Relaxed structures: F-43m BeSe(110) on I23 Bi12GeO20(110)

4 cells of BeSe(110) on 1 of Bi12GeO20(110), with [1-11] along [1-1-1]; the film is strained by −1.9% and −1.9% in the plane and +1.1% along its normal. The learned potential PET-MAD placed the film on the substrate, for up to three pairs of terminations. DFT then relaxed up to 6 Å on each side of the interface, with the rest of the substrate held and the rest of the film rigid, and the same atoms of each slab alone.

The interface (40 Be, 36 Bi, 3 Ge, 60 O and 40 Se atoms), relaxed in r2SCAN+rVV10:
179
Lattice="8.7578 0 0 -2.9193 8.257 0 0 0 53.76" pbc="T T F"
Bi 3.986 3.894 7.295
O 4.579 6.088 7.598
O 2.211 4.739 7.9
O -1.004 3.807 7.992
O 2.108 8.01 8.132
Bi 6.62 5.677 8.435
Bi 2.961 0.207 8.49
O 3.488 2.208 8.645
O 5.245 4.147 9.079
Bi 2.96 6.446 9.121
Bi 0.623 3.514 9.237
O 0.713 0.889 9.254
Bi 6.081 2.1 9.597
O 0.503 5.673 9.764
O 6.378 6.574 10.52
O 3.364 0.032 10.592
Ge 0.044 0.052 10.621
O 7.042 0.07 10.656
O 7.624 3.202 10.689
O 5.091 2.379 11.466
Bi 0.081 6.318 11.687
Bi 2.974 1.863 11.772
Bi 4.885 4.929 12.008
O 0.633 0.744 12.131
O 2.174 6.314 12.293
O 0.747 4.045 12.519
Bi -0.931 2.827 12.817
Bi 3.039 8.068 13.032
O 6.607 4.652 13.175
O 3.513 0.578 13.348
O 3.687 3.736 13.401
O 4.696 6.641 13.439
Bi -2.164 7.536 14.176
Bi 1.988 4.601 14.253
O 8.131 0.593 15.029
O 1.776 2.512 14.991
O 2.293 7.633 15.082
O -0.735 3.651 15.255
Bi 3.675 1.426 15.398
Bi 5.895 4.193 15.613
O 6.432 6.185 15.936
O 2.293 0.031 16.109
O 3.51 4.964 16.343
Bi 0.119 2.151 16.431
Bi 3.675 7.552 16.646
Bi 0.119 6.295 16.757
O 6.432 1.494 16.936
O 3.51 2.458 17.79
O 1.147 4.128 17.79
Ge 2.919 4.128 17.79
O 6.348 4.128 17.79
O 1.776 7.361 17.79
O -0.735 6.563 18.644
Bi 5.895 2.211 18.823
Bi 5.895 5.982 18.934
Bi 1.988 0.829 19.15
O 3.51 4.964 19.237
O -0.735 2.172 19.471
O 3.687 8.126 19.645
Bi 1.988 6.955 19.968
Bi 0.119 3.94 20.183
O 3.687 0.524 20.325
O 6.432 4.706 20.499
O 1.776 2.512 20.59
O -2.151 7.864 20.552
Bi 3.675 3.408 21.327
Bi 7.827 0.472 21.404
O 4.696 6.641 22.141
O -0.627 3.505 22.232
O 2.293 4.722 22.18
O 2.184 7.78 22.406
Bi 6.594 5.554 22.549
Bi 2.976 0.064 22.764
O 3.511 2.058 23.11
O 5.174 4.155 23.204
O 0.588 0.904 23.357
Bi 3.1 6.267 23.607
Bi 0.798 3.493 23.747
Bi 5.872 2.203 23.898
O 0.577 5.704 24.013
Ge 0.11 0.087 24.832
O -2.207 6.692 24.811
O 7.498 3.339 24.87
O 7.111 0.016 24.996
O 3.247 0.05 25.026
O 5.187 1.881 25.906
Bi 0.031 6.306 25.922
O 0.712 1.019 26.213
O 4.443 4.765 26.309
Bi 3.08 1.642 26.395
O 0.774 4.082 26.396
O 2.148 6.568 26.385
Bi -0.802 2.814 26.88
Bi 5.998 0.065 27.188
Bi 5.789 6.01 27.249
Bi 2.696 4.726 27.592
O 3.91 0.438 28.001
O 6.909 4.432 28.184
O 4 6.512 28.479
Be 0.575 8.146 29.442
Be 6.493 3.921 29.609
Se -1.628 8.001 29.623
Se 7.126 1.779 29.804
Se 1.338 6.043 29.789
Se 4.286 3.874 29.894
Be 3.62 6.048 29.935
Be 0.423 1.548 30.27
Se 4.234 0.79 31.533
Se 1.358 2.91 31.635
Se -1.566 4.957 31.556
Be 0.61 5.004 31.604
Be -2.232 7.046 31.594
Be 6.416 0.842 31.684
Be 3.575 2.86 31.668
Se 4.321 7.066 31.712
Be 6.482 3.969 33.435
Be 0.65 8.073 33.428
Be 0.628 1.874 33.488
Se 7.186 1.885 33.477
Se 4.281 3.921 33.48
Se 1.36 5.988 33.457
Be 3.56 5.995 33.483
Se -1.545 8.061 33.455
Se 4.28 0.836 35.299
Be 6.479 0.849 35.299
Se 1.361 2.9 35.299
Be 3.56 2.913 35.299
Se -1.559 4.964 35.299
Be 0.641 4.977 35.299
Be -2.279 7.042 35.299
Se 4.28 7.028 35.299
Be 0.641 1.881 37.142
Se 7.199 1.868 37.142
Se 4.28 3.932 37.142
Be 6.479 3.945 37.142
Se 1.361 5.996 37.142
Be 3.56 6.009 37.142
Se -1.559 8.06 37.142
Be 0.641 8.074 37.142
Se 4.28 0.836 38.984
Be 6.479 0.849 38.985
Se 1.361 2.9 38.984
Be 3.56 2.913 38.985
Se -1.559 4.964 38.984
Be 0.641 4.977 38.985
Be -2.279 7.042 38.985
Se 4.28 7.028 38.984
Be 0.641 1.881 40.827
Se 7.199 1.868 40.827
Se 4.28 3.932 40.827
Be 6.479 3.945 40.827
Se 1.361 5.996 40.827
Be 3.56 6.009 40.827
Se -1.559 8.06 40.827
Be 0.641 8.074 40.827
Be 6.475 0.844 42.642
Be 3.556 2.908 42.642
Be 0.637 4.972 42.642
Be -2.283 7.036 42.642
Se 4.274 0.828 42.671
Se 1.355 2.892 42.671
Se -1.565 4.956 42.671
Se 4.274 7.021 42.671
Se 7.199 1.868 44.483
Se 4.28 3.932 44.483
Se 1.36 5.996 44.483
Se -1.559 8.06 44.483
Be 0.647 1.89 44.561
Be 6.485 3.954 44.561
Be 3.566 6.018 44.561
Be 0.647 8.082 44.561
Be 6.265 0.545 45.91
Be 3.346 2.61 45.91
Be 0.426 4.674 45.91
Be 6.265 6.738 45.91
Se 4.223 0.755 46.475
Se 1.304 2.819 46.475
Se -1.615 4.883 46.475
Se 4.223 6.947 46.475

The strained slab of F-43m BeSe(110) alone (40 Be and 40 Se atoms), relaxed in r2SCAN+rVV10:
80
Lattice="8.7578 0 0 -2.9193 8.257 0 0 0 30.24" pbc="T T F"
Se 7.162 1.792 6.699
Se 4.243 3.856 6.699
Se 1.323 5.92 6.699
Se -1.596 7.984 6.699
Be 0.452 1.591 7.257
Be 6.291 3.656 7.257
Be 3.371 5.72 7.257
Be 0.452 7.784 7.257
Be 6.5 0.856 8.611
Be 3.581 2.92 8.611
Be 0.662 4.984 8.611
Be -2.258 7.049 8.611
Se 4.296 0.836 8.696
Se 1.377 2.9 8.696
Se -1.542 4.964 8.696
Se 4.296 7.028 8.696
Be 0.653 1.875 10.538
Se 7.208 1.856 10.506
Se 4.288 3.92 10.506
Be 6.491 3.939 10.538
Se 1.369 5.985 10.506
Be 3.572 6.004 10.538
Se -1.55 8.049 10.506
Be 0.653 8.068 10.538
Se 4.296 0.835 12.356
Be 6.495 0.848 12.356
Se 1.377 2.899 12.356
Be 3.576 2.912 12.356
Se -1.543 4.963 12.356
Be 0.657 4.976 12.356
Be -2.263 7.041 12.356
Se 4.296 7.027 12.356
Be 0.657 1.88 14.199
Se 7.215 1.867 14.199
Se 4.296 3.931 14.199
Be 6.495 3.944 14.199
Se 1.377 5.995 14.199
Be 3.576 6.008 14.199
Se -1.543 8.059 14.199
Be 0.657 8.073 14.199
Se 4.296 0.835 16.042
Be 6.495 0.848 16.042
Se 1.377 2.899 16.042
Be 3.576 2.912 16.042
Se -1.543 4.963 16.042
Be 0.657 4.976 16.042
Be -2.263 7.041 16.042
Se 4.296 7.027 16.042
Be 0.657 1.88 17.884
Se 7.215 1.867 17.884
Se 4.296 3.931 17.884
Be 6.495 3.944 17.884
Se 1.377 5.995 17.884
Be 3.576 6.008 17.884
Se -1.543 8.059 17.884
Be 0.657 8.073 17.884
Se 4.29 0.827 19.728
Be 6.491 0.843 19.699
Se 1.371 2.891 19.728
Be 3.572 2.907 19.699
Se -1.549 4.956 19.728
Be 0.653 4.971 19.699
Be -2.267 7.035 19.699
Se 4.29 7.02 19.728
Se 7.215 1.867 21.54
Se 4.296 3.931 21.54
Se 1.376 5.995 21.54
Se -1.543 8.06 21.54
Be 0.663 1.889 21.618
Be 6.501 3.953 21.618
Be 3.582 6.017 21.618
Be 0.663 8.082 21.618
Be 6.281 0.545 22.967
Be 3.362 2.609 22.967
Be 0.442 4.673 22.967
Be 6.281 6.737 22.967
Se 4.239 0.754 23.532
Se 1.32 2.818 23.532
Se -1.599 4.882 23.532
Se 4.239 6.947 23.532
